Relaxed structures from a DFT study of a free-standing (100) film of 6 cation layers cut from polar orthorhombic (Pca21) Hf0.5Zr0.5O2; polar axis c, Hf and Zr in alternate planes, with 3 H2O taken up on each face per 26 Å² cell

They can include metastable forms, forms that only their symmetry keeps from distorting, and reference structures, such as a clean host or a free molecule. Many lattices were held, and may come from another functional. Learned potentials proposed many of the starting structures, and made any amorphous part.

A film (12 H, 6 Hf, 30 O and 6 Zr atoms), relaxed in r2SCAN+rVV10:
54
Lattice="5.0387 0 0 0 5.0614 0 0 0 34.9" pbc="T T F"
H 4.503 1.048 6.991
O 0.341 1.232 7.34
H 0.301 2.186 7.685
H 0.67 4.206 7.844
O 0.389 3.531 8.475
H 2.33 1.822 8.673
H 0.403 0.768 9.013
H 3.663 4.275 8.997
O 2.671 2.356 9.396
O 2.996 4.888 9.36
O 0.466 0.664 9.992
Zr 1.354 3.73 10.356
Hf 3.652 1.172 10.839
O 4.667 3.064 11.221
O 2.265 4.968 11.869
O 2.34 2.433 12.007
O 4.671 0.505 12.538
Zr 3.7 3.703 13.052
Hf 1.359 1.165 13.403
O 0.375 3.002 13.891
O 2.728 4.967 14.466
O 2.717 2.419 14.634
O 0.356 0.475 15.146
Zr 1.342 3.688 15.684
Hf 3.688 1.152 16.021
O 4.668 2.983 16.525
O 2.325 4.956 17.08
O 2.324 2.406 17.264
O 4.696 0.456 17.768
Zr 3.698 3.678 18.313
Hf 1.357 1.14 18.645
O 0.37 2.967 19.156
O 2.71 4.947 19.692
O 2.716 2.394 19.897
O 0.34 0.446 20.406
Zr 1.335 3.668 20.938
Hf 3.697 1.151 21.275
O 4.656 2.973 21.788
O 2.343 4.961 22.278
O 2.292 2.394 22.529
O 4.683 0.461 23.113
Zr 3.636 3.689 23.57
Hf 1.378 1.135 23.93
O 0.379 3.012 24.462
H 1.105 3.649 24.704
O 2.339 4.684 24.818
O 2.958 2.172 25.06
H 4.35 1.373 25.649
O 0.151 0.874 25.845
H 2.766 2.616 25.898
H 4.902 0.072 26.319
H 2.842 4.541 26.344
O 3.358 4.201 27.132
H 2.962 4.603 27.909

A film (12 H, 6 Hf, 30 O and 6 Zr atoms), relaxed in r2SCAN+rVV10:
54
Lattice="5.0387 0 0 0 5.0614 0 0 0 35" pbc="T T F"
H 4.488 1.04 7.016
O 0.327 1.224 7.363
H 0.289 2.178 7.707
H 0.661 4.199 7.864
O 0.381 3.524 8.496
H 2.323 1.813 8.694
H 0.394 0.76 9.033
H 3.657 4.268 9.018
O 2.665 2.349 9.415
O 2.989 4.882 9.381
O 0.46 0.657 10.013
Zr 1.348 3.724 10.376
Hf 3.646 1.166 10.86
O 4.661 3.057 11.241
O 2.259 4.962 11.889
O 2.334 2.426 12.027
O 4.666 0.499 12.558
Zr 3.695 3.696 13.072
Hf 1.354 1.158 13.423
O 0.369 2.995 13.912
O 2.723 4.96 14.486
O 2.712 2.412 14.654
O 0.351 0.468 15.166
Zr 1.339 3.682 15.704
Hf 3.684 1.146 16.04
O 4.664 2.976 16.545
O 2.322 4.95 17.098
O 2.319 2.4 17.285
O 4.694 0.45 17.789
Zr 3.694 3.673 18.332
Hf 1.353 1.135 18.665
O 0.366 2.961 19.179
O 2.705 4.942 19.704
O 2.717 2.387 19.917
O 0.334 0.443 20.435
Zr 1.332 3.664 20.957
Hf 3.698 1.157 21.298
O 4.663 2.961 21.825
O 2.345 4.968 22.279
O 2.282 2.409 22.539
O 4.669 0.443 23.184
Zr 3.622 3.682 23.628
Hf 1.388 1.125 23.909
O 0.361 2.959 24.522
H 1.082 3.623 24.701
O 2.321 4.671 24.802
O 2.899 2.181 25.095
H 3.553 1.544 25.417
O 0.329 0.805 26.055
H 2.086 3 26.449
H 0.747 0.021 26.456
H 0.611 1.584 26.579
O 1.454 3.151 27.198
H 2.008 3.139 27.984

A film (12 H, 6 Hf, 30 O and 6 Zr atoms), relaxed in r2SCAN+rVV10:
54
Lattice="5.0387 0 0 0 5.0614 0 0 0 34.8" pbc="T T F"
H 4.502 1.032 6.982
O 0.34 1.215 7.334
H 0.3 2.169 7.679
H 0.669 4.189 7.838
O 0.388 3.514 8.469
H 2.33 1.805 8.668
H 0.401 0.751 9.006
H 3.663 4.259 8.992
O 2.671 2.34 9.391
O 2.996 4.872 9.356
O 0.466 0.648 9.985
Zr 1.354 3.714 10.351
Hf 3.652 1.157 10.834
O 4.667 3.049 11.215
O 2.265 4.953 11.864
O 2.34 2.417 12
O 4.672 0.491 12.532
Zr 3.7 3.687 13.046
Hf 1.36 1.15 13.397
O 0.376 2.988 13.885
O 2.729 4.952 14.46
O 2.719 2.404 14.626
O 0.358 0.462 15.14
Zr 1.344 3.675 15.677
Hf 3.69 1.139 16.014
O 4.668 2.972 16.517
O 2.327 4.943 17.074
O 2.323 2.393 17.253
O 4.698 0.447 17.764
Zr 3.7 3.666 18.303
Hf 1.361 1.13 18.637
O 0.378 2.961 19.146
O 2.713 4.936 19.682
O 2.727 2.381 19.878
O 0.345 0.445 20.409
Zr 1.34 3.661 20.924
Hf 3.704 1.151 21.269
O 4.656 2.964 21.78
O 2.357 4.964 22.267
O 2.273 2.406 22.483
O 4.69 0.439 23.156
Zr 3.637 3.672 23.575
Hf 1.41 1.132 23.889
O 0.384 2.977 24.445
H 1.109 3.641 24.612
O 2.32 4.654 24.804
O 2.955 2.163 24.975
H 3.617 1.588 25.379
O 0.378 1.01 26.059
H 1.983 3.931 26.295
H 0.655 1.863 26.445
H 0.726 0.289 26.625
O 1.468 3.742 27.131
H 2.136 3.678 27.818
